Relaxed surfaces of Bi2Sn2O7 (Fd-3m)

Miller indices refer to the conventional cell with roughly a = 10.6 Å. A slab's termination, or an adsorbate's site, needn't be the most stable one. Unless it was free, the lattice is the bulk crystal's, which may come from another functional.

A (331) slab (20 Bi, 70 O and 20 Sn atoms), relaxed in r2SCAN with the first 43 atoms held:
110
Lattice="7.5132 0 0 3.7566 16.3747 0 0 0 27.0781" pbc="T T F"
Sn 3.757 5.171 11.299
Sn 7.513 5.171 11.299
Sn 5.635 13.358 11.299
Bi 9.392 13.358 11.299
O 1.878 4.334 11.496
O 4.088 12.142 11.926
O 7.182 12.142 11.926
O 5.635 1.749 12.105
O 1.878 1.293 12.213
Bi 0 0 12.517
Bi 3.757 0 12.517
O 3.425 6.819 12.5
O 7.845 6.819 12.5
Sn 1.878 8.187 12.517
Bi 5.635 8.187 12.517
O 3.425 9.556 12.535
O 7.845 9.556 12.535
O 9.392 15.082 12.822
O 5.635 14.626 12.93
O 4.088 4.233 13.109
O 7.182 4.233 13.109
O 9.392 12.04 13.539
Bi 1.878 3.016 13.736
Sn 5.635 3.016 13.736
Sn 3.757 11.204 13.736
Sn 7.513 11.204 13.736
O 5.635 10.367 13.933
O 4.088 1.8 14.363
O 7.182 1.8 14.363
O 1.878 7.782 14.543
O 5.635 7.326 14.65
O 4.088 12.851 14.937
O 7.182 12.851 14.937
Bi 3.757 6.033 14.955
Bi 7.513 6.033 14.955
Sn 5.635 14.22 14.955
Bi 9.392 14.22 14.955
O 4.088 15.589 14.973
O 7.182 15.589 14.973
O 1.878 4.74 15.26
O 5.635 4.284 15.367
O 3.425 10.266 15.547
O 7.845 10.266 15.547
Bi 4.193 3.717 7.07
O 1.694 6.347 7.088
Bi 7.955 4.84 7.696
O 5.391 5.248 7.692
O 5.252 2.224 8.053
O 2.281 3.618 8.156
O 5.649 15.754 8.23
O 3.615 8.588 8.261
O 7.932 8.827 8.256
O 9.402 15.017 8.453
Sn 1.918 7.55 8.696
Bi 5.208 7.279 8.837
Sn 3.777 15.55 8.968
Sn 7.527 15.588 8.961
O 8.051 6.015 9.48
O 5.332 12.307 9.589
O 3.412 6.342 9.66
Bi 7.725 10.072 9.946
O 9.552 11.66 9.888
O 7.184 0.82 9.971
Sn 5.64 2.19 10.036
Bi 1.993 2.539 10.046
Bi 3.963 10.696 10.04
O 4.055 0.758 10.148
O 7.216 3.495 10.131
O 4.056 3.433 10.331
O 5.772 8.911 10.414
O 9.237 8.569 10.518
O 7.241 14.509 10.598
O 4.042 14.643 10.714
O 5.646 5.96 11.153
O 1.876 1.795 16
Bi 5.511 9.327 15.996
Sn 9.369 9.083 16.132
Sn 7.521 0.841 16.211
Sn 3.746 0.89 16.171
O 5.615 0.07 16.494
O 7.861 7.744 16.757
O 3.47 7.833 16.752
O 5.743 13.711 16.957
O 4.073 2.587 17.309
O 7.199 2.591 17.283
Bi 1.794 3.725 17.342
Sn 5.616 3.855 17.298
O 9.333 13.614 17.39
O 7.16 5.122 17.695
O 4.178 5.222 17.672
O 9.328 10.246 17.776
Bi 7.489 12.204 17.795
O 4.217 16.273 17.929
O 7.135 16.281 17.943
O 5.564 10.558 18.108
Bi 3.73 12.187 18.168
Sn 7.609 6.902 18.535
Sn 5.616 14.976 18.479
Sn 3.683 6.98 18.553
Bi 9.047 15.336 18.597
O 1.895 6.033 18.785
O 5.666 7.484 18.897
O 7.322 14.011 19.192
O 4.291 13.831 19.408
Sn 9.372 9.849 19.711
O 3.323 8.454 19.842
O 7.881 8.395 19.885
O 7.666 10.996 19.88
Bi 5.935 9.609 19.977
O 3.186 11.283 20.027
